Relaxed structures from a DFT study of Sb on Al's site in Al (Fm-3m)

They can include metastable forms and reference structures, such as a clean host or a free molecule. Learned potentials proposed many of the starting structures, and made any amorphous part.

A periodic cell (Al215Sb), relaxed in r2SCAN:
216
Lattice="0 11.9864 11.9864 11.9864 0 11.9864 11.9864 11.9864 0" pbc="T T T"
Sb 0 0 0
Al 2.063 2.063 0
Al 4.014 4.014 0
Al 5.993 5.993 0
Al 7.973 7.973 0
Al 9.923 9.923 0
Al 4.011 2.008 2.008
Al 2.008 4.011 2.008
Al 5.999 3.997 1.999
Al 3.997 5.999 1.999
Al 7.989 5.988 1.999
Al 5.988 7.989 1.999
Al 9.978 7.976 2.008
Al 7.976 9.978 2.008
Al 2.063 0 2.063
Al 0 2.063 2.063
Al 11.986 9.923 2.063
Al 9.923 11.986 2.063
Al 4.014 0 4.014
Al 2.008 2.008 4.011
Al 5.999 1.999 3.997
Al 0 4.014 4.014
Al 4 4 4
Al 1.999 5.999 3.997
Al 5.993 5.993 3.996
Al 9.987 5.988 3.997
Al 7.986 7.986 4
Al 11.986 7.973 4.014
Al 5.988 9.987 3.997
Al 9.978 9.978 4.011
Al 7.973 11.986 4.014
Al 11.986 11.986 3.985
Al 5.993 0 5.993
Al 3.997 1.999 5.999
Al 7.989 1.999 5.988
Al 1.999 3.997 5.999
Al 5.993 3.996 5.993
Al 9.987 3.997 5.988
Al 0 5.993 5.993
Al 3.996 5.993 5.993
Al 7.991 5.993 5.993
Al 11.986 5.993 5.993
Al 1.999 7.989 5.988
Al 5.993 7.991 5.993
Al 9.987 7.989 5.999
Al 13.985 7.989 5.999
Al 3.997 9.987 5.988
Al 7.989 9.987 5.999
Al 11.986 9.989 5.993
Al 15.984 9.987 5.999
Al 5.993 11.986 5.993
Al 9.989 11.986 5.993
Al 13.984 11.986 5.993
Al 7.989 13.985 5.999
Al 11.986 13.984 5.993
Al 9.987 15.984 5.999
Al 7.973 0 7.973
Al 5.988 1.999 7.989
Al 9.978 2.008 7.976
Al 7.986 4 7.986
Al 11.986 4.014 7.973
Al 1.999 5.988 7.989
Al 5.993 5.993 7.991
Al 9.987 5.999 7.989
Al 13.985 5.999 7.989
Al 0 7.973 7.973
Al 4 7.986 7.986
Al 7.992 7.992 7.992
Al 11.986 7.993 7.993
Al 15.981 7.992 7.992
Al 2.008 9.978 7.976
Al 5.999 9.987 7.989
Al 9.99 9.99 7.993
Al 13.983 9.99 7.993
Al 17.974 9.987 7.989
Al 4.014 11.986 7.973
Al 7.993 11.986 7.993
Al 11.986 11.986 7.99
Al 15.98 11.986 7.993
Al 5.999 13.985 7.989
Al 9.99 13.983 7.993
Al 13.983 13.983 7.993
Al 7.992 15.981 7.992
Al 11.986 15.98 7.993
Al 15.981 15.981 7.992
Al 9.987 17.974 7.989
Al 9.923 0 9.923
Al 11.986 2.063 9.923
Al 0 9.923 9.923
Al 2.063 11.986 9.923
Al 7.976 2.008 9.978
Al 5.988 3.997 9.987
Al 9.978 4.011 9.978
Al 3.997 5.988 9.987
Al 7.989 5.999 9.987
Al 11.986 5.993 9.989
Al 15.984 5.999 9.987
Al 2.008 7.976 9.978
Al 5.999 7.989 9.987
Al 9.99 7.993 9.99
Al 13.983 7.993 9.99
Al 17.974 7.989 9.987
Al 4.011 9.978 9.978
Al 7.993 9.99 9.99
Al 11.986 9.989 9.989
Al 15.98 9.99 9.99
Al 5.993 11.986 9.989
Al 9.989 11.986 9.989
Al 13.984 11.986 9.989
Al 17.98 11.986 9.989
Al 7.993 13.983 9.99
Al 11.986 13.984 9.989
Al 15.98 13.983 9.99
Al 5.999 15.984 9.987
Al 9.99 15.98 9.99
Al 13.983 15.98 9.99
Al 7.989 17.974 9.987
Al 11.986 17.98 9.989
Al 9.923 2.063 11.986
Al 7.973 4.014 11.986
Al 11.986 3.985 11.986
Al 5.993 5.993 11.986
Al 9.989 5.993 11.986
Al 13.984 5.993 11.986
Al 4.014 7.973 11.986
Al 7.993 7.993 11.986
Al 11.986 7.99 11.986
Al 15.98 7.993 11.986
Al 2.063 9.923 11.986
Al 5.993 9.989 11.986
Al 9.989 9.989 11.986
Al 13.984 9.989 11.986
Al 17.98 9.989 11.986
Al 3.985 11.986 11.986
Al 7.99 11.986 11.986
Al 11.986 11.986 11.986
Al 15.983 11.986 11.986
Al 19.987 11.986 11.986
Al 5.993 13.984 11.986
Al 9.989 13.984 11.986
Al 13.984 13.984 11.986
Al 17.98 13.984 11.986
Al 7.993 15.98 11.986
Al 11.986 15.983 11.986
Al 15.98 15.98 11.986
Al 9.989 17.98 11.986
Al 13.984 17.98 11.986
Al 11.986 19.987 11.986
Al 7.989 5.999 13.985
Al 11.986 5.993 13.984
Al 5.999 7.989 13.985
Al 9.99 7.993 13.983
Al 13.983 7.993 13.983
Al 7.993 9.99 13.983
Al 11.986 9.989 13.984
Al 15.98 9.99 13.983
Al 5.993 11.986 13.984
Al 9.989 11.986 13.984
Al 13.984 11.986 13.984
Al 17.98 11.986 13.984
Al 7.993 13.983 13.983
Al 11.986 13.984 13.984
Al 15.98 13.983 13.983
Al 19.962 13.995 13.995
Al 9.99 15.98 13.983
Al 13.983 15.98 13.983
Al 17.974 15.984 13.985
Al 21.965 15.997 13.995
Al 11.986 17.98 13.984
Al 15.984 17.974 13.985
Al 13.995 19.962 13.995
Al 15.997 21.965 13.995
Al 9.987 5.999 15.984
Al 7.992 7.992 15.981
Al 11.986 7.993 15.98
Al 15.981 7.992 15.981
Al 5.999 9.987 15.984
Al 9.99 9.99 15.98
Al 13.983 9.99 15.98
Al 7.993 11.986 15.98
Al 11.986 11.986 15.983
Al 15.98 11.986 15.98
Al 9.99 13.983 15.98
Al 13.983 13.983 15.98
Al 17.974 13.985 15.984
Al 21.965 13.995 15.997
Al 7.992 15.981 15.981
Al 11.986 15.98 15.98
Al 15.981 15.981 15.981
Al 19.973 15.987 15.987
Al 13.985 17.974 15.984
Al 17.98 17.98 15.982
Al 15.987 19.973 15.987
Al 13.995 21.965 15.997
Al 9.987 7.989 17.974
Al 7.989 9.987 17.974
Al 11.986 9.989 17.98
Al 9.989 11.986 17.98
Al 13.984 11.986 17.98
Al 11.986 13.984 17.98
Al 15.984 13.985 17.974
Al 13.985 15.984 17.974
Al 17.98 15.982 17.98
Al 15.982 17.98 17.98
Al 19.977 17.98 17.98
Al 17.98 19.977 17.98
Al 11.986 11.986 19.987
Al 13.995 13.995 19.962
Al 15.987 15.987 19.973
Al 17.98 17.98 19.977
Al 19.973 19.973 19.973
Al 21.965 21.965 19.962
Al 15.997 13.995 21.965
Al 13.995 15.997 21.965
Al 21.965 19.962 21.965
Al 19.962 21.965 21.965
